Relaxed structures: InAs0.1875P0.8125/In0.5Al0.5As0.75P0.25 on InP(001)

Each layer is strained to the substrate's lattice, and an alloy is one quasirandom cell.

A superlattice of the two layers (Al12As24In36P24), relaxed in r2SCAN:
96
Lattice="8.3226 0 0 0 8.3226 0 0 0 35.1202" pbc="T T T"
In 4.209 8.291 0.739
In 8.266 8.302 0.721
In 4.177 4.19 0.76
In 8.303 4.183 0.778
P 2.087 4.173 2.226
As 2.075 8.31 2.234
P 6.232 4.187 2.255
P 6.239 8.294 2.263
In 2.12 2.122 3.733
In 6.202 2.087 3.688
In 2.079 6.2 3.779
In 6.24 6.232 3.761
P 4.176 2.096 5.229
As 8.308 2.096 5.228
P 4.167 6.226 5.241
P 8.314 6.222 5.241
In 4.199 0.002 6.686
In 4.166 4.16 6.736
In 8.282 8.282 6.724
In 8.318 4.197 6.774
P 2.088 4.166 8.226
P 6.234 4.166 8.224
As 2.088 8.319 8.224
P 6.232 8.317 8.224
In 2.077 2.121 9.737
In 6.244 2.087 9.691
In 2.083 6.204 9.747
In 6.238 6.235 9.7
P 4.174 2.097 11.18
P 8.309 2.091 11.194
P 4.175 6.227 11.186
P 8.308 6.232 11.199
In 4.198 8.321 12.621
In 8.284 0.003 12.661
In 4.167 4.165 12.671
In 8.318 4.159 12.687
P 6.234 4.161 14.144
P 6.218 0.002 14.157
P 2.09 4.168 14.153
As 2.103 8.319 14.169
In 6.181 2.094 15.619
In 6.219 6.231 15.616
In 2.15 2.13 15.67
In 2.106 6.196 15.693
As 8.311 2.073 17.124
P 8.294 6.248 17.088
P 4.183 2.176 17.21
P 4.196 6.149 17.172
Al 4.192 4.181 18.524
In 8.29 4.215 18.599
In 4.211 8.308 18.584
In 8.267 8.267 18.627
As 2.209 4.261 19.976
As 6.109 4.163 20.063
As 2.092 8.233 20.111
P 6.225 8.321 20.166
Al 6.204 2.061 21.415
Al 6.202 6.261 21.405
In 2.131 2.124 21.507
Al 2.132 6.208 21.465
As 8.304 6.134 22.713
As 8.189 2.183 22.842
As 4.193 6.248 22.853
As 4.313 2.072 22.985
Al 8.233 4.2 24.23
In 8.251 8.281 24.239
Al 4.254 4.205 24.256
Al 4.248 8.277 24.279
As 2.074 4.175 25.47
P 6.251 4.287 25.598
As 2.185 8.312 25.593
P 6.143 8.204 25.709
In 6.207 2.115 27.005
Al 6.253 6.214 27.037
In 2.121 2.117 27.085
In 2.072 6.208 27.124
P 8.185 6.246 28.423
As 8.299 2.069 28.547
As 4.3 6.129 28.544
As 4.192 2.186 28.674
In 8.264 4.237 29.989
In 8.225 8.239 30.018
Al 4.21 4.202 30.057
In 4.242 8.278 30.062
As 2.158 4.29 31.414
As 2.061 8.202 31.494
As 6.156 4.169 31.561
P 6.248 8.31 31.644
In 2.084 2.102 32.882
Al 6.236 2.052 32.887
Al 2.086 6.227 32.918
Al 6.233 6.265 32.904
As 4.165 6.237 34.249
As 8.315 6.221 34.243
As 4.263 2.083 34.333
As 8.218 2.098 34.319
